Relaxed point defects in BaHf15O31 (P1)

Each is one defect in a periodic cell, named by the atoms that it adds and removes. Nearby atoms may have rearranged, and its site needn't be the most stable one. Unless it was free, the lattice is the bulk crystal's, which may come from another functional.

One O vacancy (Ba2Hf30O61, charge +2), loosely relaxed in r2SCAN:
93
Lattice="-6.5665 7.9166 0.0075 -0.135 -0.0204 -10.3227 -7.2799 -7.9152 0.0028" pbc="T T T"
Ba -7.44 -7.864 -10.268
Ba -7.294 0.211 -10.195
Hf -10.746 -3.273 -10.096
Hf -3.854 -3.241 -10.144
Hf -7.419 -3.855 -9.774
Hf -7.069 4.13 -9.822
Hf -3.784 0.214 -9.722
Hf -10.8 0.204 -9.434
O -9.343 -4.3 -9.054
O -8.979 3.715 -9.052
O -5.394 -3.591 -8.769
O -3.444 -1.738 -8.723
O -5.454 -0.316 -8.737
O -5.015 4.326 -8.736
O -10.391 -1.731 -8.649
O -1.937 0.343 -8.572
O -6.876 2.471 -8.573
O -7.231 -5.497 -8.526
O -3.911 1.813 -8.503
O -10.798 1.949 -8.501
O -7.103 5.754 -8.473
O -7.538 -2.255 -8.39
O -12.374 -0.129 -8.403
O -8.947 0.394 -8.262
Hf -5.562 -1.864 -7.571
Hf -1.934 2.155 -7.639
Hf -8.829 2.33 -7.635
Hf -5.231 6.017 -7.467
Hf -5.285 2.618 -7.267
Hf -5.662 -5.325 -7.234
Hf -1.989 -1.317 -7.226
Hf -8.853 -1.367 -7.069
O -6.915 -0.851 -6.394
O -3.304 3.104 -6.433
O -10.225 2.994 -6.333
O -6.628 6.983 -6.266
O -4.002 -1.561 -6.159
O -5.841 -3.569 -6.1
O -10.928 -1.567 -6.105
O -7.342 2.405 -6.083
O -5.51 4.371 -6.097
O -7.747 -5.495 -6.032
O -2.217 0.448 -6.028
O -8.394 5.002 -5.902
O -8.721 -2.891 -5.758
O -12.126 1.114 -5.81
O -5.107 1.128 -5.847
O -8.971 0.203 -5.368
Hf -10.636 -3.406 -5.061
Hf -3.736 -3.376 -5.126
Hf -7.513 -7.301 -4.989
Hf -6.947 0.635 -5.035
Hf -7.347 -3.925 -4.617
Hf -10.861 0.177 -4.614
Hf -3.746 0.212 -4.635
Hf -7.037 4.087 -4.633
O -8.926 3.688 -3.835
O -9.272 -4.221 -3.707
O -5.68 -0.358 -3.746
O -5.24 -3.742 -3.621
O -10.53 -1.715 -3.596
O -3.545 -1.708 -3.613
O -12.682 -0.325 -3.639
O -4.952 4.213 -3.627
O -7.098 -5.666 -3.492
O -1.691 0.276 -3.53
O -6.809 2.243 -3.527
O -3.837 1.677 -3.283
O -7.376 -2.329 -3.184
O -10.654 1.612 -3.244
O -7.093 5.617 -3.114
Hf -5.398 -2.035 -2.597
Hf -5.075 5.893 -2.558
Hf -8.771 2.286 -2.417
Hf -1.863 2.135 -2.348
Hf -9.038 -1.693 -2.247
Hf -2.165 -1.353 -2.177
O -8.567 0.201 -2.17
Hf -5.524 -5.353 -1.977
Hf -5.202 2.595 -2
O -10.112 3.269 -1.292
O -3.225 3.258 -1.286
O -4.061 -1.542 -1.074
O -2.284 0.402 -1.09
O -7.559 -5.347 -1.029
O -5.786 -3.437 -0.984
O -10.915 -1.527 -1.019
O -7.286 2.685 -1.042
O -5.435 4.531 -0.958
O -11.629 1.133 -0.657
O -4.934 1.158 -0.725
O -8.229 5.422 -0.606
O -8.567 -2.561 -0.549

One Ba vacancy (BaHf30O62, charge -2), loosely relaxed in r2SCAN:
93
Lattice="-6.5665 7.9166 0.0075 -0.135 -0.0204 -10.3227 -7.2799 -7.9152 0.0028" pbc="T T T"
Ba -7.099 0.089 -10.232
Hf -10.756 -3.282 -10.141
Hf -3.814 -3.279 -10.144
Hf -7.442 -3.819 -9.807
Hf -7.096 4.04 -9.799
Hf -10.929 0.19 -9.747
Hf -3.607 0.171 -9.695
O -9.349 -4.292 -9.089
O -9.033 3.493 -9.113
O -12.594 -0.49 -8.965
O -5.002 4.25 -8.765
O -5.341 -3.578 -8.712
O -10.426 -1.757 -8.677
O -3.332 -1.791 -8.728
O -5.313 -0.327 -8.649
O -8.911 0.321 -8.555
O -1.845 0.306 -8.558
O -7.223 -5.388 -8.501
O -3.841 1.78 -8.476
O -6.866 2.367 -8.532
O -7.506 -2.206 -8.42
O -10.932 1.706 -8.407
O -7.189 5.445 -8.292
Hf -9.151 -5.789 -7.674
Hf -8.87 2.116 -7.626
Hf -5.252 6.052 -7.633
Hf -5.591 -1.853 -7.493
Hf -5.244 2.598 -7.255
Hf -5.672 -5.256 -7.207
Hf -8.953 -1.299 -7.213
Hf -1.934 -1.321 -7.245
O -3.247 3.141 -6.474
O -10.207 3.176 -6.462
O -6.973 -0.804 -6.365
O -6.569 7.107 -6.411
O -10.958 -1.551 -6.158
O -3.988 -1.548 -6.129
O -5.481 4.334 -6.075
O -7.703 -5.463 -6.043
O -5.874 -3.505 -6.045
O -9.167 0.474 -5.998
O -2.197 0.483 -6.008
O -7.379 2.435 -6.042
O -8.727 -2.778 -5.755
O -12.068 1.177 -5.792
O -5.109 1.164 -5.791
O -8.344 5.152 -5.701
Hf -10.644 -3.376 -5.099
Hf -3.672 -3.358 -5.069
Hf -7.459 -7.278 -5.009
Hf -7.072 0.657 -4.978
Hf -7.403 -3.833 -4.576
Hf -10.739 0.205 -4.645
Hf -3.734 0.205 -4.626
Hf -6.998 4.062 -4.595
O -9.286 -4.318 -3.82
O -12.634 -0.395 -3.79
O -8.916 3.572 -3.818
O -5.668 -0.371 -3.748
O -5.248 -3.671 -3.613
O -10.467 -1.683 -3.579
O -4.908 4.258 -3.611
O -7.092 -5.65 -3.508
O -3.481 -1.682 -3.529
O -8.522 0.272 -3.498
O -1.62 0.268 -3.527
O -6.698 2.276 -3.506
O -10.765 1.625 -3.263
O -3.803 1.628 -3.243
O -7.412 -2.288 -3.052
O -7.076 5.605 -3.045
Hf -5.378 -2.001 -2.568
Hf -5.09 5.933 -2.546
Hf -8.805 2.117 -2.355
Hf -1.792 2.109 -2.326
Hf -9.09 -1.332 -2.144
Hf -2.066 -1.306 -2.07
Hf -5.593 -5.321 -1.978
Hf -5.158 2.589 -1.982
O -10.166 3.235 -1.309
O -3.179 3.271 -1.324
O -7.603 -5.109 -1.094
O -10.967 -1.567 -1.065
O -9.258 0.403 -1.083
O -4.005 -1.484 -1.024
O -2.108 0.413 -1.029
O -7.244 2.561 -1.049
O -5.438 4.466 -0.952
O -5.743 -3.346 -0.92
O -11.919 1.153 -0.76
O -4.793 1.19 -0.677
O -8.595 -2.468 -0.564
O -8.274 5.276 -0.592

One Ba vacancy (BaHf30O62, charge -1, atomic moments summing to 0.9 μB), loosely relaxed in r2SCAN:
93
Lattice="-6.5665 7.9166 0.0075 -0.135 -0.0204 -10.3227 -7.2799 -7.9152 0.0028" pbc="T T T"
Hf -10.786 -3.277 -10.174
Ba -7.074 0.081 -10.241
Hf -3.818 -3.276 -10.137
Hf -7.462 -3.801 -9.803
Hf -10.801 0.267 -9.83
Hf -7.102 4.028 -9.805
Hf -3.593 0.167 -9.702
O -9.376 -4.234 -9.056
O -12.445 -0.698 -9.065
O -9.038 3.489 -9.107
O -5.003 4.226 -8.75
O -5.351 -3.562 -8.703
O -3.317 -1.783 -8.743
O -10.512 -1.67 -8.729
O -5.303 -0.326 -8.641
O -8.9 0.33 -8.563
O -1.823 0.316 -8.561
O -7.235 -5.379 -8.503
O -3.829 1.771 -8.477
O -6.87 2.362 -8.528
O -7.528 -2.183 -8.415
O -10.956 1.689 -8.415
O -7.193 5.449 -8.287
Hf -9.157 -5.773 -7.672
Hf -8.862 2.122 -7.614
Hf -5.61 -1.843 -7.487
Hf -5.301 5.928 -7.509
Hf -5.239 2.562 -7.266
Hf -5.673 -5.238 -7.208
Hf -8.946 -1.279 -7.181
Hf -1.961 -1.311 -7.249
O -3.261 3.133 -6.461
O -10.211 3.179 -6.47
O -6.997 -0.8 -6.359
O -6.562 7.126 -6.449
O -10.953 -1.58 -6.174
O -3.991 -1.542 -6.14
O -5.501 4.327 -6.085
O -7.704 -5.451 -6.04
O -5.868 -3.493 -6.036
O -9.18 0.475 -5.996
O -2.193 0.486 -6.013
O -7.385 2.431 -6.035
O -12.072 1.188 -5.793
O -5.115 1.15 -5.787
O -8.718 -2.777 -5.749
O -8.344 5.16 -5.702
Hf -10.616 -3.393 -5.078
Hf -3.683 -3.351 -5.077
Hf -7.466 -7.263 -5.009
Hf -7.07 0.664 -4.96
Hf -7.388 -3.835 -4.569
Hf -10.751 0.22 -4.637
Hf -3.731 0.204 -4.623
Hf -7.017 4.059 -4.585
O -9.273 -4.318 -3.808
O -12.639 -0.404 -3.813
O -8.928 3.574 -3.822
O -5.668 -0.367 -3.738
O -5.251 -3.678 -3.604
O -10.46 -1.679 -3.598
O -4.907 4.253 -3.621
O -7.09 -5.66 -3.499
O -3.484 -1.686 -3.535
O -8.524 0.282 -3.487
O -1.621 0.264 -3.532
O -6.705 2.278 -3.499
O -10.776 1.613 -3.234
O -3.796 1.631 -3.245
O -7.412 -2.288 -3.051
O -7.076 5.595 -3.049
Hf -5.375 -1.999 -2.564
Hf -5.089 5.932 -2.562
Hf -8.801 2.136 -2.361
Hf -1.787 2.099 -2.32
Hf -9.079 -1.337 -2.164
Hf -2.066 -1.315 -2.073
Hf -5.604 -5.311 -1.963
Hf -5.152 2.583 -1.983
O -10.172 3.224 -1.293
O -3.176 3.27 -1.324
O -7.608 -5.099 -1.084
O -10.956 -1.556 -1.103
O -9.241 0.416 -1.078
O -4.001 -1.485 -1.025
O -2.096 0.405 -1.029
O -7.241 2.564 -1.045
O -5.748 -3.341 -0.914
O -5.423 4.469 -0.945
O -11.949 1.163 -0.711
O -4.781 1.192 -0.676
O -8.614 -2.454 -0.558
O -8.273 5.266 -0.595

One Hf vacancy (Ba2Hf29O62, charge -4), loosely relaxed in r2SCAN:
93
Lattice="-6.5665 7.9166 0.0075 -0.135 -0.0204 -10.3227 -7.2799 -7.9152 0.0028" pbc="T T T"
Ba -7.069 0.033 -10.256
Hf -3.772 -3.222 -10.194
Hf -10.736 -3.261 -10.122
Hf -7.384 -3.836 -9.814
Hf -3.729 0.209 -9.752
Hf -7.193 4.015 -9.815
Hf -10.788 0.193 -9.721
O -9.31 -4.286 -9.093
O -9.086 3.504 -9.02
O -12.499 -0.482 -8.905
O -4.972 4.265 -8.771
O -5.348 -3.595 -8.712
O -10.348 -1.729 -8.7
O -3.472 -1.741 -8.643
O -8.861 0.337 -8.556
O -1.812 0.262 -8.627
O -7.197 -5.447 -8.534
O -5.419 -0.128 -8.465
O -3.791 1.792 -8.462
O -6.891 2.412 -8.495
O -7.455 -2.19 -8.444
O -10.918 1.677 -8.383
O -7.175 5.558 -8.38
Hf -1.856 2.099 -7.695
Hf -8.863 2.118 -7.571
Hf -5.253 6.002 -7.577
Hf -5.506 -1.824 -7.527
Hf -5.65 -5.247 -7.197
Hf -8.884 -1.307 -7.201
Hf -1.981 -1.324 -7.203
Hf -5.241 2.498 -7.241
O -3.218 3.102 -6.483
O -10.23 3.149 -6.42
O -6.572 7.065 -6.373
O -6.937 -0.845 -6.305
O -10.944 -1.589 -6.175
O -7.678 -5.474 -6.065
O -3.969 -1.533 -6.116
O -2.194 0.45 -6.062
O -5.493 4.294 -6.137
O -5.849 -3.484 -6.04
O -9.17 0.431 -6.001
O -7.352 2.335 -6.046
O -8.68 -2.805 -5.803
O -12.052 1.16 -5.799
O -8.364 5.079 -5.797
O -5.054 1.153 -5.706
Hf -10.575 -3.408 -5.136
Hf -7.459 -7.265 -4.987
Hf -3.701 -3.326 -5.015
Hf -7.002 0.623 -4.94
Hf -10.727 0.205 -4.644
Hf -7.012 4.065 -4.623
Hf -7.334 -3.814 -4.543
Hf -3.635 0.162 -4.476
O -8.928 3.538 -3.863
O -9.239 -4.269 -3.836
O -12.606 -0.365 -3.749
O -4.767 4.143 -3.68
O -5.257 -3.706 -3.582
O -10.418 -1.687 -3.626
O -3.581 -1.715 -3.57
O -5.668 -0.287 -3.606
O -1.668 0.508 -3.608
O -7.025 -5.624 -3.527
O -8.509 0.267 -3.49
O -6.727 2.298 -3.475
O -10.738 1.604 -3.251
O -6.894 5.484 -3.268
O -3.856 1.655 -3.167
O -7.381 -2.272 -3.076
Hf -5.045 5.82 -2.674
Hf -5.286 -1.945 -2.526
Hf -8.792 2.134 -2.389
Hf -1.892 2.155 -2.331
Hf -9.065 -1.347 -2.16
Hf -5.565 -5.315 -1.989
Hf -5.209 2.646 -1.98
O -3.246 3.429 -1.38
O -10.144 3.204 -1.296
O -7.572 -5.213 -1.079
O -10.958 -1.566 -1.077
O -9.23 0.384 -1.067
O -7.3 2.573 -1.028
O -5.538 4.561 -0.984
O -5.725 -3.465 -0.947
O -2.355 0.815 -0.893
O -4.422 -1.348 -0.75
O -11.897 1.11 -0.731
O -8.536 -2.485 -0.588
O -4.912 1.385 -0.55
O -8.359 5.258 -0.441
Ba -6.82 7.517 -0.407

One Hf vacancy (Ba2Hf29O62, charge -3, atomic moments summing to 0.9 μB), loosely relaxed in r2SCAN:
93
Lattice="-6.5665 7.9166 0.0075 -0.135 -0.0204 -10.3227 -7.2799 -7.9152 0.0028" pbc="T T T"
Ba -7.044 0.033 -10.266
Hf -3.763 -3.256 -10.191
Hf -10.74 -3.255 -10.131
Hf -7.399 -3.851 -9.815
Hf -7.173 4.025 -9.804
Hf -10.794 0.184 -9.742
Hf -3.757 0.119 -9.597
O -9.331 -4.302 -9.099
O -12.528 -0.511 -8.971
O -9.07 3.477 -9.033
O -4.977 4.264 -8.777
O -5.351 -3.616 -8.715
O -10.361 -1.725 -8.703
O -3.471 -1.779 -8.599
O -1.844 0.248 -8.633
O -8.85 0.329 -8.571
O -7.212 -5.466 -8.536
O -5.436 -0.167 -8.458
O -6.87 2.395 -8.507
O -7.461 -2.213 -8.445
O -10.923 1.651 -8.382
O -3.818 1.76 -8.415
O -7.179 5.544 -8.357
Hf -1.87 2.108 -7.683
Hf -8.854 2.107 -7.572
Hf -5.25 6.015 -7.596
Hf -5.52 -1.87 -7.502
Hf -5.65 -5.262 -7.209
Hf -8.887 -1.302 -7.21
Hf -1.964 -1.342 -7.166
Hf -5.258 2.522 -7.21
O -3.223 3.116 -6.478
O -10.224 3.151 -6.429
O -6.564 7.082 -6.383
O -6.936 -0.858 -6.299
O -10.946 -1.563 -6.185
O -7.691 -5.469 -6.064
O -3.974 -1.541 -6.096
O -7.329 2.342 -6.055
O -5.482 4.324 -6.124
O -5.851 -3.494 -6.047
O -9.157 0.439 -6.007
O -2.189 0.442 -6.044
O -8.691 -2.797 -5.813
O -12.059 1.171 -5.791
O -8.359 5.082 -5.778
O -5.05 1.146 -5.702
Hf -10.593 -3.374 -5.153
Hf -7.459 -7.256 -4.986
Hf -3.696 -3.337 -5.006
Hf -6.988 0.62 -4.944
Hf -10.72 0.219 -4.654
Hf -7.327 -3.787 -4.563
Hf -7.006 4.083 -4.614
Hf -3.637 0.152 -4.468
O -8.913 3.538 -3.854
O -9.246 -4.231 -3.843
O -12.605 -0.336 -3.739
O -4.77 4.159 -3.669
O -5.252 -3.701 -3.587
O -10.421 -1.669 -3.635
O -3.572 -1.719 -3.552
O -5.657 -0.286 -3.591
O -1.659 0.52 -3.572
O -7.049 -5.589 -3.53
O -8.494 0.276 -3.488
O -6.71 2.312 -3.484
O -10.721 1.615 -3.255
O -6.888 5.503 -3.263
O -3.846 1.684 -3.195
O -7.376 -2.267 -3.082
Hf -5.038 5.855 -2.67
Hf -5.277 -1.95 -2.513
Hf -8.774 2.131 -2.392
Hf -1.888 2.234 -2.408
Hf -9.059 -1.345 -2.171
Hf -5.563 -5.328 -2.006
Hf -5.199 2.693 -2.032
O -3.249 3.463 -1.412
O -10.13 3.19 -1.296
O -7.623 -5.282 -1.072
O -10.947 -1.551 -1.081
O -9.215 0.387 -1.067
O -5.751 -3.507 -0.957
O -7.205 2.533 -1.031
O -5.529 4.576 -0.99
O -2.547 0.899 -0.866
O -11.906 1.102 -0.75
O -4.417 -1.392 -0.716
O -8.533 -2.488 -0.594
O -4.779 1.328 -0.613
Ba -0.32 -0.314 -0.436
O -8.349 5.255 -0.425

One interstitial O atom (Ba2Hf30O63, charge -2), loosely relaxed in r2SCAN:
95
Lattice="-6.5665 7.9166 0.0075 -0.135 -0.0204 -10.3227 -7.2799 -7.9152 0.0028" pbc="T T T"
Hf -3.828 -3.278 -10.195
Hf -10.775 -3.24 -10.116
Ba -7.415 -7.489 -9.96
Hf -7.401 -3.773 -9.828
Hf -7.114 4.074 -9.824
Hf -10.567 0.151 -9.722
Hf -3.755 0.227 -9.709
O -9.303 -4.292 -9.116
O -9.049 3.518 -9.12
O -12.159 -0.715 -8.878
O -10.012 -1.784 -8.834
O -5.318 -3.621 -8.744
O -3.478 -1.775 -8.666
O -4.996 4.325 -8.719
O -8.753 0.37 -8.584
O -7.223 -5.377 -8.461
O -7.369 -2.195 -8.451
O -5.383 -0.152 -8.51
O -2.067 0.362 -8.454
O -3.875 1.913 -8.521
O -6.869 2.469 -8.55
O -10.864 1.641 -8.359
O -7.244 5.608 -8.396
Hf -9.244 -5.675 -7.599
Hf -8.829 2.146 -7.629
Hf -5.486 -1.848 -7.532
Hf -5.357 5.98 -7.47
Hf -5.272 2.556 -7.254
Hf -5.599 -5.23 -7.222
Hf -8.841 -1.332 -7.226
Hf -2.047 -1.31 -7.175
O -10.186 3.2 -6.491
O -6.656 7.214 -6.523
O -3.3 3.162 -6.422
O -6.903 -0.866 -6.334
O -10.938 -1.597 -6.235
O -5.823 -3.487 -6.06
O -3.963 -1.528 -6.08
O -7.335 2.343 -6.089
O -5.527 4.33 -6.101
O -7.732 -5.417 -6.036
O -9.145 0.432 -6.038
O -2.224 0.509 -5.979
O -8.706 -2.803 -5.786
O -12.068 1.23 -5.815
O -8.329 5.106 -5.775
O -5.074 1.166 -5.749
Hf -3.654 -3.371 -5.056
Hf -7.471 -7.224 -5.024
Hf -10.64 -3.339 -5.04
Hf -7.026 0.596 -4.982
Hf -10.74 0.182 -4.72
Hf -7.351 -3.824 -4.591
Hf -6.989 3.978 -4.63
Hf -3.708 0.211 -4.548
O -12.628 -0.505 -4.069
O -8.931 3.429 -3.942
O -9.253 -4.263 -3.795
O -5.614 -0.373 -3.707
O -5.195 -3.715 -3.614
O -10.445 -1.656 -3.635
O -1.649 0.343 -3.558
O -4.901 4.226 -3.625
O -7.061 -5.644 -3.515
O -3.418 -1.709 -3.476
O -8.47 0.234 -3.518
O -6.699 2.23 -3.491
O -10.759 1.511 -3.238
O -3.794 1.679 -3.212
O -7.148 5.39 -3.239
O -7.342 -2.298 -3.128
Hf -5.305 -2.009 -2.56
Hf -5.167 6.021 -2.553
Hf -8.75 2.096 -2.403
Hf -1.833 2.157 -2.344
Hf -9.037 -1.371 -2.216
Hf -1.796 -1.287 -2.104
Hf -5.499 -5.334 -2.007
Hf -5.171 2.672 -1.998
O -6.483 7.14 -1.686
O -10.087 3.297 -1.415
O -3.147 3.324 -1.305
O -7.54 -5.234 -1.06
O -10.872 -1.589 -1.103
O -9.142 0.371 -1.104
O -7.26 2.62 -1.062
O -5.705 -3.445 -0.96
O -2.256 0.476 -1.015
O -4.219 -1.412 -0.884
O -5.431 4.482 -0.927
O -8.411 -2.479 -0.667
O -11.656 1.283 -0.613
O -4.846 1.31 -0.638
O -8.356 5.322 -0.569
Ba -6.881 0.025 0.004

One interstitial O atom (Ba2Hf30O63, charge -1, atomic moments summing to 0.9 μB), loosely relaxed in r2SCAN:
95
Lattice="-6.5665 7.9166 0.0075 -0.135 -0.0204 -10.3227 -7.2799 -7.9152 0.0028" pbc="T T T"
Hf -10.817 -3.27 -10.187
Hf -3.834 -3.27 -10.19
Ba -7.342 -7.586 -9.893
Hf -7.427 -3.784 -9.822
Hf -10.519 0.243 -9.779
Hf -7.119 4.06 -9.832
Hf -3.744 0.224 -9.716
O -9.335 -4.241 -9.084
O -9.054 3.523 -9.115
O -10.032 -1.74 -8.898
O -11.961 -0.868 -8.892
O -5.351 -3.599 -8.743
O -3.479 -1.771 -8.667
O -4.989 4.302 -8.715
O -8.758 0.382 -8.578
O -7.241 -5.394 -8.475
O -5.382 -0.143 -8.502
O -2.055 0.368 -8.465
O -3.866 1.906 -8.528
O -6.876 2.468 -8.544
O -7.425 -2.177 -8.443
O -10.89 1.654 -8.372
O -7.225 5.628 -8.417
Hf -9.249 -5.667 -7.608
Hf -8.829 2.159 -7.617
Hf -5.502 -1.837 -7.53
Hf -5.379 5.907 -7.417
Hf -5.266 2.53 -7.265
Hf -5.614 -5.211 -7.217
Hf -2.056 -1.302 -7.184
Hf -8.822 -1.303 -7.149
O -6.634 7.244 -6.577
O -10.196 3.212 -6.496
O -3.304 3.153 -6.413
O -10.906 -1.624 -6.278
O -6.92 -0.857 -6.323
O -5.829 -3.473 -6.054
O -3.97 -1.523 -6.088
O -7.341 2.346 -6.082
O -5.537 4.32 -6.101
O -7.728 -5.406 -6.035
O -9.152 0.447 -6.031
O -2.216 0.499 -5.985
O -8.69 -2.792 -5.755
O -12.066 1.247 -5.813
O -8.323 5.119 -5.782
O -5.077 1.159 -5.745
Hf -3.662 -3.358 -5.061
Hf -7.472 -7.22 -5.037
Hf -10.617 -3.359 -5.023
Hf -7.021 0.612 -4.961
Hf -10.746 0.201 -4.706
Hf -7.34 -3.828 -4.573
Hf -7.002 3.977 -4.625
Hf -3.704 0.207 -4.549
O -12.63 -0.522 -4.109
O -8.941 3.436 -3.946
O -9.243 -4.271 -3.78
O -10.444 -1.651 -3.654
O -5.618 -0.371 -3.7
O -5.207 -3.712 -3.612
O -1.646 0.338 -3.564
O -4.9 4.22 -3.629
O -7.066 -5.654 -3.501
O -3.417 -1.708 -3.479
O -8.49 0.243 -3.526
O -6.708 2.23 -3.489
O -10.775 1.515 -3.221
O -3.785 1.668 -3.209
O -7.149 5.381 -3.229
O -7.349 -2.297 -3.096
Hf -5.301 -2.003 -2.553
Hf -5.174 6.028 -2.574
Hf -8.757 2.111 -2.408
Hf -1.811 2.124 -2.335
Hf -9.044 -1.375 -2.23
Hf -1.791 -1.288 -2.101
Hf -5.52 -5.319 -2.001
Hf -5.17 2.658 -2.01
O -6.476 7.167 -1.706
O -10.099 3.3 -1.405
O -3.147 3.3 -1.313
O -10.884 -1.583 -1.137
O -9.125 0.383 -1.115
O -7.262 2.621 -1.063
O -7.541 -5.259 -1.026
O -5.728 -3.428 -0.956
O -2.218 0.472 -0.989
O -4.202 -1.411 -0.888
O -5.418 4.473 -0.926
O -8.487 -2.49 -0.637
O -11.666 1.294 -0.605
O -4.84 1.305 -0.643
O -8.35 5.322 -0.566
Ba -6.872 0.024 0.005

One interstitial Ba atom (Ba3Hf30O62, charge +2), loosely relaxed in r2SCAN:
95
Lattice="-6.5665 7.9166 0.0075 -0.135 -0.0204 -10.3227 -7.2799 -7.9152 0.0028" pbc="T T T"
Hf -3.844 -3.125 -10.203
Ba -7.141 0.188 -10.24
Ba -7.456 -7.588 -10.044
Hf -10.097 -1.122 -9.915
Hf -7.275 -3.735 -9.831
Hf -3.815 0.258 -9.816
Ba -11.179 1.697 -9.758
Hf -3.724 3.895 -9.836
Hf -7.229 3.995 -9.763
O -9.091 -4.667 -9.43
O -11.952 -0.808 -9.152
O -9.231 3.352 -9.111
O -3.993 2.152 -8.757
O -5.308 -3.735 -8.675
O -3.496 -1.777 -8.713
O -5.327 -0.134 -8.581
O -2.175 0.428 -8.559
O -5.322 4.275 -8.573
O -10.145 -2.538 -8.547
O -9.116 0.167 -8.522
O -7.018 2.336 -8.47
O -7.293 5.703 -8.451
O -7.094 -5.527 -8.387
O -7.392 -2.243 -8.334
Hf -9.212 -5.674 -7.625
Hf -5.312 6.075 -7.578
Hf -5.496 -1.813 -7.537
Hf -8.862 2.087 -7.383
Hf -2.036 -1.25 -7.247
Hf -5.408 2.68 -7.168
Hf -8.737 -1.348 -7.071
O -11.046 1.267 -7.146
Hf -5.763 -5.104 -6.913
O -6.589 7.489 -6.79
O -3.344 3.228 -6.512
O -10.113 3.41 -6.482
O -6.872 -0.781 -6.352
O -10.917 -1.462 -6.326
O -3.957 -1.471 -6.13
O -2.249 0.584 -6.088
O -7.851 -5.313 -6.037
O -7.338 2.541 -6.013
O -5.521 4.5 -6.037
O -5.873 -3.318 -5.94
O -8.941 0.473 -5.846
O -5.112 1.201 -5.815
O -8.75 -2.754 -5.679
O -8.269 5.382 -5.634
Hf -10.939 0.354 -5.17
Hf -7.624 -7.208 -5.063
O -5.783 -6.079 -5.077
Hf -10.734 -3.252 -5.082
Hf -3.652 -3.259 -4.995
Hf -6.983 0.689 -4.911
Hf -3.778 0.172 -4.684
Hf -7.463 -3.8 -4.51
Hf -6.96 4.259 -4.493
O -12.722 -0.554 -4.418
O -10.466 -1.414 -3.779
O -5.599 -0.378 -3.775
O -8.878 3.722 -3.763
O -9.415 -4.099 -3.747
O -1.786 0.237 -3.655
O -4.925 4.396 -3.564
O -5.295 -3.748 -3.532
O -3.514 -1.709 -3.524
O -10.449 1.438 -3.489
O -6.717 2.41 -3.529
O -7.474 -5.609 -3.357
O -3.892 1.733 -3.395
O -8.098 0.286 -3.202
O -7.379 -2.32 -3.084
O -6.997 5.74 -2.934
Hf -12.288 -1.568 -2.663
Hf -5.542 -5.693 -2.559
Hf -2.138 2.113 -2.559
Hf -5.395 -1.988 -2.527
Hf -9.016 -1.332 -2.37
Hf -8.777 2.143 -2.439
Hf -2.084 -1.29 -2.143
Hf -5.291 2.714 -2.03
O -12.426 0.306 -1.89
O -10.368 3.162 -1.419
O -3.238 3.146 -1.315
O -10.811 -1.947 -1.236
O -3.874 -1.329 -1.062
O -9.402 0.322 -1.068
O -2.107 0.499 -1.134
O -7.342 2.591 -1.044
O -6.552 -5.164 -0.84
O -4.892 1.191 -0.827
O -5.457 4.257 -0.7
O -5.752 -2.652 -0.637
O -8.341 5.275 -0.587
O -8.402 -2.186 -0.512

One interstitial Hf atom (Ba2Hf31O62, charge +4), loosely relaxed in r2SCAN:
95
Lattice="-6.5665 7.9166 0.0075 -0.135 -0.0204 -10.3227 -7.2799 -7.9152 0.0028" pbc="T T T"
Ba -7.303 -7.727 -10.299
Ba -7.063 0.007 -10.211
Hf -3.87 -3.162 -10.127
Hf -10.599 -3.528 -9.971
Hf -7.295 -3.808 -9.707
Hf -3.703 0.352 -9.725
Hf -7.06 4.184 -9.63
Hf -10.636 0.114 -9.451
O -9.007 3.772 -9.01
O -3.692 2.229 -8.894
O -5.103 4.415 -8.938
O -3.55 -1.592 -8.776
O -9.086 -4.079 -8.734
O -5.333 -3.53 -8.721
O -7.098 -5.529 -8.571
O -10.344 -1.798 -8.635
O -7.35 -2.04 -8.485
O -12.323 -0.215 -8.492
O -1.929 0.421 -8.519
O -10.774 1.863 -8.465
O -6.902 2.498 -8.523
O -7.152 5.833 -8.522
O -8.838 0.353 -8.443
O -5.25 0.229 -8.274
Hf -9.033 -5.708 -7.572
Hf -8.882 2.24 -7.636
Hf -5.53 -1.722 -7.501
Hf -5.154 2.325 -7.465
Hf -5.197 6.006 -7.531
Hf -5.588 -5.325 -7.177
Hf -1.962 -1.256 -7.201
Hf -8.843 -1.367 -7.147
O -3.282 2.894 -6.404
O -10.248 3.054 -6.359
O -5.503 4.182 -6.357
O -6.607 6.937 -6.281
O -6.927 -0.89 -6.201
O -5.799 -3.459 -6.121
O -10.967 -1.668 -6.103
O -3.955 -1.477 -6.147
O -7.619 -5.472 -6.037
O -7.541 2.335 -5.986
O -8.404 4.997 -6.008
O -8.724 -2.941 -5.873
O -9.147 0.289 -5.885
O -2.13 0.433 -5.923
O -12.065 1.054 -5.816
O -5.283 1.203 -5.752
Hf -10.624 -3.475 -5.131
Hf -3.701 -3.345 -5.132
Hf -7.381 -7.335 -4.984
Hf -6.971 3.978 -4.968
Hf -7.235 0.621 -4.865
Hf -3.856 0.273 -4.789
Hf -7.309 -3.772 -4.659
Hf -10.751 0.081 -4.629
O -8.923 3.706 -3.901
O -4.959 4.194 -3.815
O -9.22 -4.065 -3.669
O -12.654 -0.431 -3.691
O -5.235 -3.593 -3.627
O -10.562 -1.792 -3.597
O -3.528 -1.539 -3.612
O -5.713 -0.146 -3.582
O -7.081 -5.5 -3.518
O -1.387 0.369 -3.351
O -3.585 1.679 -3.398
O -6.762 2.486 -3.443
O -8.757 0.127 -3.329
O -10.934 1.66 -3.344
O -7.343 -2.257 -3.109
O -7.227 5.581 -3.1
Hf -5.363 -1.873 -2.586
Hf -5.139 5.777 -2.631
Hf -9.005 -5.674 -2.387
Hf -9.112 -1.823 -2.214
Hf -2.194 -1.075 -2.189
Hf -5.018 2.437 -2.196
Hf -5.605 -5.108 -2.087
Hf -8.004 3.824 -2.148
Hf -9.567 1.384 -1.888
O -10.055 3.497 -1.498
O -3.256 3.24 -1.346
O -6.009 4.096 -1.257
O -7.416 -5.296 -1.024
O -11.232 -1.979 -1.013
O -4.03 -1.374 -1.041
O -2.23 0.575 -1.004
O -7.899 2.174 -1.03
O -5.737 -3.272 -0.945
O -9.296 -0.284 -0.844
O -11.358 1.306 -0.78
O -4.918 1.176 -0.75
O -8.284 5.362 -0.723
O -8.607 -2.867 -0.598
